Relaxed point defects in Sr2TiO4 (I4/mmm)

Each is one defect in a periodic cell, named by the atoms that it adds and removes. Nearby atoms may have rearranged, and its site needn't be the most stable one. Unless it was free, the lattice is the bulk crystal's, which may come from another functional.

Ti in place of one O atom (O35Sr18Ti10, charge +2), loosely relaxed in r2SCAN:
63
Lattice="-5.8327 -5.8327 -6.2931 -5.8327 5.8327 -6.2931 5.8327 -5.8327 -6.2931" pbc="T T T"
O -3.812 -7.795 -14.589
O -7.654 -3.99 -14.639
O -3.782 -3.873 -14.566
Sr -5.803 -5.798 -14.359
Sr -1.899 -5.818 -14.425
Sr -5.801 -2.073 -14.445
Sr -1.915 -2.017 -14.44
Ti -3.887 -7.754 -12.69
O -3.845 -5.847 -12.65
O -7.753 -1.991 -12.653
Ti -7.753 -3.908 -12.582
O -5.78 -3.886 -12.605
Ti -3.839 -3.888 -12.588
O -1.89 -3.949 -12.55
O -3.746 -1.93 -12.568
O -9.662 -0.082 -12.594
Ti -3.92 -0.015 -12.574
Ti 0.023 -3.922 -12.512
O -0.012 -1.979 -12.502
O -1.963 -7.93 -12.444
O -0.008 -5.914 -12.436
O -1.807 0.285 -12.017
Ti -0.648 -10.107 -11.118
Sr -2.016 -5.876 -10.778
Sr -9.589 -2.014 -10.757
Sr -5.82 -1.956 -10.761
Sr -1.971 -2.011 -10.753
O 0.048 -8.304 -10.587
O -7.767 -3.891 -10.627
O -3.848 -3.915 -10.61
O 0.124 -3.92 -10.576
O -7.698 -0.029 -10.642
O -4.102 -0.045 -10.566
O -1.946 -5.873 -8.326
O -1.966 -1.954 -8.312
O -5.877 -1.882 -8.255
O -5.78 1.888 -8.273
O 2.198 -5.842 -8.211
Sr -3.791 -3.888 -8.165
Sr 0.02 -3.911 -8.136
Sr 3.913 -3.913 -8.105
Sr -3.92 -0.072 -8.069
Sr -3.965 3.907 -8.043
O -5.668 -3.913 -6.522
Ti -5.702 -5.918 -6.438
Ti -1.894 -5.89 -6.383
O 0.047 -5.935 -6.415
O -1.894 -3.924 -6.361
Ti -5.804 -1.962 -6.351
Ti -1.908 -1.935 -6.36
O 0.003 -1.934 -6.383
O 1.815 -3.896 -6.281
O -3.874 -1.955 -6.283
O -1.922 -0.02 -6.295
O -3.85 1.905 -6.343
Sr -3.564 -3.887 -4.456
Sr -0.176 -3.913 -4.499
Sr 0 -0.012 -4.484
Sr -3.777 -0.014 -4.447
O -1.904 -1.988 -4.334
O 1.751 -1.758 -4.259
Sr 2.83 -3.737 -4.075
O -0.171 -0.059 -2.037

Ti in place of one O atom (O35Sr18Ti10, charge +4), loosely relaxed in r2SCAN:
63
Lattice="-5.8327 -5.8327 -6.2931 -5.8327 5.8327 -6.2931 5.8327 -5.8327 -6.2931" pbc="T T T"
O -3.888 -3.883 -14.592
Sr -1.926 -5.833 -14.475
Sr -1.927 -9.637 -14.428
Sr -1.927 -2.029 -14.429
Sr -5.779 -1.934 -14.404
Sr -5.689 -5.832 -14.276
O -1.924 -7.66 -12.68
O -1.924 -4.006 -12.681
O -5.853 -3.867 -12.666
O -7.767 -1.985 -12.705
Ti -3.894 -7.753 -12.649
O -3.913 -5.833 -12.608
Ti -3.895 -3.912 -12.649
O -3.813 -1.951 -12.578
O -0.028 -9.725 -12.543
O -0.029 -1.942 -12.545
O -9.772 0 -12.494
Ti -7.753 -3.899 -12.381
O -1.901 0 -12.027
Sr -1.916 -9.225 -10.921
Sr -1.915 -2.441 -10.92
Sr -1.936 -5.832 -10.78
Sr -9.702 -1.955 -10.773
Sr -5.756 -1.898 -10.759
Sr -5.72 -5.833 -10.719
O -7.726 0 -10.67
O -3.895 -7.718 -10.626
O 0.047 -7.717 -10.615
O -3.895 -3.948 -10.626
O 0.047 -3.95 -10.615
O -7.751 -3.808 -10.57
O -3.896 -0.001 -10.47
Ti -2.031 -0.001 -9.834
O -1.936 -1.442 -8.706
O -1.935 1.439 -8.708
O -1.966 -5.833 -8.278
O -5.79 -1.976 -8.28
O 1.946 -1.951 -8.299
O -5.789 1.974 -8.281
O 2.171 -5.833 -8.197
Sr -3.91 -3.893 -8.114
Sr 0.053 -3.899 -8.111
Sr -3.911 3.894 -8.114
Sr -4.06 0 -7.975
O -1.935 -3.847 -6.411
O -3.83 -1.954 -6.35
O -0.02 -1.966 -6.374
O -3.83 1.953 -6.351
Ti -1.944 -5.832 -6.331
O 0.075 -5.833 -6.314
Ti 2.002 -5.833 -6.314
O 2.02 -3.882 -6.285
Ti -5.788 -1.92 -6.338
O -5.789 -0.001 -6.295
Ti -5.788 1.921 -6.339
O -1.917 0.001 -6.168
Ti -1.919 -1.932 -6.09
Sr -3.868 -3.877 -4.48
Sr 0.075 -3.933 -4.467
Sr -3.949 -0.001 -4.409
O -1.917 -2.024 -4.279
O -0.138 0 -1.927
Ti -0.047 0.001 -0.053

Ti in place of one O atom (O35Sr18Ti10, charge +6), relaxed in r2SCAN:
63
Lattice="-5.8327 -5.8327 -6.2931 -5.8327 5.8327 -6.2931 5.8327 -5.8327 -6.2931" pbc="T T T"
Ti -5.928 -3.972 -16.286
O -4.52 -4 -15.135
O -7.298 -3.949 -15.066
Sr -1.938 -5.879 -14.467
Sr -1.911 -2.001 -14.475
Sr -5.852 -1.911 -14.305
Ti -3.948 -7.714 -12.752
O -2.006 -3.97 -12.755
O -3.949 -5.811 -12.686
O -7.82 -2.003 -12.671
O -3.817 -2.002 -12.666
O -2.006 -7.778 -12.612
O -5.857 -3.88 -12.556
O -0.128 -1.896 -12.588
O -5.835 -0.08 -12.645
Ti -3.919 -3.911 -12.395
O -0.248 -9.808 -12.231
Sr -1.959 -5.911 -10.788
O -3.678 -0.055 -10.787
O -0.003 -3.932 -10.709
Sr -1.936 -1.997 -10.741
Sr -5.883 -1.924 -10.735
O -7.726 -0.057 -10.688
O -3.855 -3.924 -10.592
O -0.162 -0.012 -10.572
O -0.059 -7.947 -10.505
O -1.967 -5.906 -8.312
O -2.021 -1.962 -8.308
O 1.903 -1.934 -8.342
O -5.827 1.89 -8.332
O 2.225 -5.907 -8.226
Sr -3.855 -3.882 -8.165
Sr -0.036 -3.876 -8.222
Sr 3.827 -3.856 -8.174
O -5.848 -2.108 -8.243
Sr -3.908 -0.037 -8.166
Sr -3.937 3.861 -8.149
Sr -0.07 -0.163 -8.015
O -3.874 1.944 -6.458
Ti -1.932 -5.887 -6.411
Ti 1.791 -5.871 -6.38
O -1.849 -3.944 -6.44
O 1.866 -3.941 -6.448
Ti -5.869 -1.986 -6.364
O -0.037 -1.978 -6.358
Ti -1.958 -1.945 -6.399
Ti -5.712 -5.841 -6.307
O -3.913 -5.799 -6.329
O -3.932 -2.093 -6.277
O -5.819 -0.092 -6.3
O -2.008 -0.003 -6.345
Ti -5.864 1.889 -6.342
Ti -1.967 1.919 -6.116
Sr -3.369 -3.898 -4.631
Sr 3.27 -3.706 -4.605
Sr -0.042 -3.84 -4.533
Sr -3.911 -0.106 -4.465
Sr -3.924 3.871 -4.495
O -1.899 -1.98 -4.361
Sr -0.048 -0.116 -4.427
O 1.795 -1.885 -4.337
O -2.03 1.954 -4.312
O -0.244 0.101 -1.837

Ti in place of one O atom (O35Sr18Ti10, charge +5, atomic moments summing to 0.5 μB), relaxed in r2SCAN:
63
Lattice="-5.8327 -5.8327 -6.2931 -5.8327 5.8327 -6.2931 5.8327 -5.8327 -6.2931" pbc="T T T"
O -3.905 -3.886 -14.604
Sr -1.929 -5.833 -14.484
Sr -1.932 -9.608 -14.433
Sr -1.932 -2.058 -14.433
Sr -5.776 -1.944 -14.407
Sr -5.712 -5.832 -14.271
Ti -3.898 -7.747 -12.656
O -1.927 -7.647 -12.692
O -1.928 -4.018 -12.693
O -5.855 -3.865 -12.675
Ti -3.898 -3.919 -12.656
O -7.762 -1.983 -12.705
O -3.927 -5.833 -12.619
O -3.794 -1.943 -12.572
O -0.038 -9.741 -12.523
O -0.038 -1.926 -12.524
O -9.801 0 -12.486
Ti -7.749 -3.898 -12.375
O -1.854 -0.001 -11.899
Sr -1.923 -9.185 -10.914
Sr -1.923 -2.481 -10.914
Sr -1.94 -5.833 -10.781
Sr -9.674 -1.978 -10.785
Sr -5.753 -1.908 -10.755
Sr -5.72 -5.832 -10.724
O -7.733 0 -10.686
O -3.905 -7.715 -10.638
O 0.053 -7.719 -10.616
O -3.905 -3.951 -10.638
O 0.051 -3.947 -10.616
O -7.747 -3.808 -10.57
O -3.936 0.001 -10.426
Ti -2.134 0 -9.858
O -1.938 -1.429 -8.739
O -1.939 1.429 -8.739
O -1.986 -5.833 -8.274
O -5.781 -1.986 -8.267
O 1.929 -1.947 -8.312
O -5.78 1.984 -8.267
O 2.221 -5.833 -8.179
Sr -3.891 -3.878 -8.121
Sr 0.057 -3.889 -8.114
Sr -3.891 3.877 -8.121
Sr -4.058 0 -7.919
O -1.929 -3.85 -6.412
O -0.023 -1.969 -6.383
Ti -1.919 -5.832 -6.334
O 0.094 -5.833 -6.331
Ti 2.005 -5.833 -6.332
O 2.039 -3.89 -6.279
O -3.827 -1.963 -6.344
Ti -5.79 -1.919 -6.335
O -5.785 0 -6.281
Ti -5.79 1.92 -6.335
O -3.827 1.962 -6.344
O -1.918 0 -6.183
Ti -1.916 -1.934 -6.082
Sr -3.841 -3.855 -4.492
Sr 0.081 -3.924 -4.462
Sr -3.943 0 -4.397
O -1.914 -2.025 -4.277
O -0.158 0 -1.936
Ti -0.024 0 -0.124

Ti in place of one Sr atom (O36Sr17Ti10, charge +2), relaxed in r2SCAN:
63
Lattice="-5.8327 -5.8327 -6.2931 -5.8327 5.8327 -6.2931 5.8327 -5.8327 -6.2931" pbc="T T T"
O -5.909 -5.752 -16.63
Ti -6.104 -5.556 -14.839
O -4.5 -4.433 -14.605
O -3.873 -7.791 -14.513
Sr -1.993 -9.661 -14.388
Sr -2.036 -5.88 -14.426
Sr -5.858 -2.045 -14.41
Sr -1.912 -1.923 -14.401
O -2.001 -3.904 -12.771
O -3.906 -2.024 -12.752
O -7.784 -1.972 -12.664
Ti -3.91 -7.75 -12.57
O -1.907 -7.793 -12.578
O -1.919 -0.021 -12.559
Ti -3.928 -3.93 -12.457
O -0.01 -1.911 -12.539
O -9.76 0.006 -12.52
O -3.843 -5.863 -12.409
O -5.865 -3.869 -12.331
Sr -5.759 -5.903 -10.751
Sr -1.919 -1.89 -10.767
Sr -1.899 -5.868 -10.747
Sr -9.762 -1.879 -10.731
Sr -5.829 -1.839 -10.741
O 0.112 -7.769 -10.635
O -0.046 -3.889 -10.647
O -3.77 -3.818 -10.579
O -3.899 -0.104 -10.632
O -7.774 0.043 -10.643
O -3.792 -7.867 -10.542
O -1.579 1.577 -8.406
O -2.039 -5.859 -8.29
O 2.005 -5.826 -8.293
O -5.851 -1.992 -8.293
O -1.389 -1.329 -8.306
O -5.811 2.025 -8.292
Sr -3.922 -3.908 -8.109
Sr 0.045 -3.768 -8.127
Sr -3.805 0.024 -8.123
Sr -3.888 3.874 -8.106
O -1.934 -3.839 -6.457
O -3.809 -1.935 -6.48
Ti -5.84 -5.822 -6.444
Ti -1.935 -5.812 -6.363
O -0.008 -5.85 -6.355
Ti 1.928 -5.838 -6.36
O -3.863 1.941 -6.393
O -5.817 -3.914 -6.289
O 1.948 -3.93 -6.297
Ti -5.825 -1.923 -6.339
O -5.826 0.005 -6.346
Ti -5.846 1.936 -6.338
Ti -1.905 -1.895 -6.156
O 0.027 -2.011 -6.109
O -1.96 0.027 -6.015
Ti -1.945 1.945 -6.031
Sr 3.856 -3.869 -4.56
Sr -3.929 -3.923 -4.475
Sr 0.033 -3.95 -4.454
Sr -3.981 -0.005 -4.44
O -2.033 -2.06 -4.283
O -2.105 2.095 -4.218
O 0.012 -0.011 -2.006

One Ti vacancy (O96Sr48Ti23, charge -4), loosely relaxed in r2SCAN:
167
Lattice="-11.6653 7.7769 0 -11.6653 -7.7769 0 0 7.7769 12.5861" pbc="T T T"
O -11.665 -5.723 0
Ti -15.54 -3.911 0.001
O -13.624 -3.861 0.001
Ti -11.665 -3.927 0.002
O -9.707 -3.861 0.001
Ti -7.791 -3.911 0.001
O -5.833 -3.888 -0.001
O -19.411 -1.957 -0.001
O -3.919 -1.956 -0.001
O -15.55 -1.939 0
O -11.665 -1.911 0
O -7.78 -1.939 0
O -21.274 -0.001 -0.001
Ti -19.481 0 -0.001
O -17.455 0 0
Ti -15.561 0 0
O -13.606 0 0
Ti -11.665 0 0
O -9.725 0 0
Ti -7.77 0 0
O -5.876 0 0
Ti -3.85 0 0
O -2.056 0.001 0
O -15.55 1.939 0
O -11.665 1.911 0
O -7.781 1.939 0
O -19.412 1.957 0
O -3.92 1.957 0
Ti -15.54 3.911 -0.001
O -13.624 3.861 -0.001
O -5.833 3.888 0
O -11.665 5.723 -0.001
Sr -13.601 -1.963 1.804
Sr -9.73 -1.963 1.804
Sr -17.511 -1.944 1.806
Sr -5.82 -1.944 1.806
Sr -21.561 1.765 1.776
Sr -1.77 1.766 1.776
Sr -17.511 1.944 1.806
Sr -5.82 1.945 1.806
Sr -13.6 1.965 1.803
Sr -9.73 1.965 1.803
Sr -13.435 6.01 1.775
Sr -9.895 6.009 1.775
O -15.589 -3.85 1.997
O -11.666 -3.851 2.021
O -7.742 -3.85 1.997
O -19.393 0 2.018
O -15.534 0 2.01
O -11.665 0 2.016
O -7.797 0 2.01
O -3.938 0 2.018
O -15.588 3.851 1.997
O -11.665 3.852 2.02
O -7.744 3.852 1.997
O -11.665 7.777 2.345
O -13.623 -1.962 4.288
O -9.708 -1.962 4.288
O -21.371 1.95 4.339
O -17.513 1.944 4.305
O -5.818 1.944 4.305
O -1.96 1.95 4.339
O -13.623 1.962 4.287
O -9.708 1.963 4.288
O -17.483 5.834 4.306
O -13.625 5.827 4.34
O -9.706 5.827 4.34
O -5.848 5.833 4.306
Sr -11.665 -3.899 4.45
Sr -15.559 0 4.446
Sr -11.665 0 4.434
Sr -7.772 0 4.446
Sr -19.453 3.871 4.435
Sr -15.544 3.907 4.435
Sr -11.665 3.899 4.449
Sr -7.787 3.906 4.435
Sr -3.878 3.871 4.435
Sr -15.547 7.777 4.452
Sr -7.784 7.777 4.452
Sr -11.665 7.776 4.605
O -13.623 0 6.247
O -9.707 0 6.247
Ti -13.618 -1.951 6.281
O -11.665 -1.961 6.253
Ti -9.713 -1.951 6.281
O -5.833 0 6.293
O -19.438 1.946 6.313
Ti -17.498 1.948 6.292
O -15.559 1.947 6.272
O -7.772 1.947 6.272
Ti -5.833 1.948 6.292
O -3.893 1.946 6.313
Ti -13.617 1.952 6.28
O -11.665 1.961 6.252
Ti -9.713 1.952 6.28
O -21.379 3.889 6.293
O -17.499 3.888 6.293
O -13.617 3.888 6.293
O -9.714 3.888 6.293
O -5.832 3.888 6.293
O -1.951 3.888 6.293
O -19.438 5.831 6.273
Ti -17.498 5.829 6.293
O -15.558 5.83 6.313
Ti -13.617 5.825 6.306
O -11.665 5.816 6.334
Ti -9.713 5.825 6.306
O -7.772 5.831 6.314
Ti -5.833 5.829 6.293
O -3.893 5.831 6.273
O -13.623 7.777 6.338
O -9.707 7.777 6.338
O -5.833 7.777 6.293
Ti -13.618 9.728 6.305
O -11.665 9.738 6.332
Ti -9.713 9.728 6.305
Sr -11.665 0.001 7.98
Sr -15.547 0.001 8.133
Sr -7.784 0 8.133
Sr -19.453 3.906 8.15
Sr -11.665 3.878 8.137
Sr -15.559 7.777 8.14
Sr -7.772 7.777 8.14
Sr -11.665 11.676 8.136
O -13.625 1.95 8.245
O -9.706 1.95 8.245
Sr -15.544 3.871 8.15
Sr -7.787 3.871 8.151
Sr -3.878 3.906 8.15
O -21.371 5.827 8.246
O -1.959 5.827 8.246
Sr -11.665 7.777 8.152
O -17.483 1.944 8.28
O -5.848 1.944 8.28
O -17.513 5.833 8.28
O -13.623 5.814 8.298
O -9.708 5.815 8.298
O -5.818 5.833 8.281
O -13.623 9.739 8.297
O -9.708 9.739 8.297
O -11.666 0 10.24
O -15.587 3.926 10.589
O -11.666 3.925 10.566
O -7.743 3.926 10.589
O -19.393 7.777 10.567
O -15.534 7.777 10.576
O -11.665 7.777 10.57
O -7.796 7.777 10.575
O -3.938 7.777 10.567
O -15.589 11.627 10.588
O -11.665 11.627 10.565
O -7.742 11.627 10.588
Sr -13.436 1.768 10.81
Sr -9.896 1.768 10.81
Sr -17.51 5.832 10.78
Sr -13.6 5.812 10.783
Sr -9.731 5.812 10.783
Sr -5.82 5.832 10.78
Sr -21.561 6.011 10.809
Sr -1.77 6.011 10.809
Sr -17.511 9.721 10.779
Sr -13.601 9.74 10.782
Sr -9.73 9.74 10.782
Sr -5.82 9.721 10.779
O -9.707 11.638 12.585
Ti -11.665 11.704 12.584
Ti -7.791 11.688 12.585
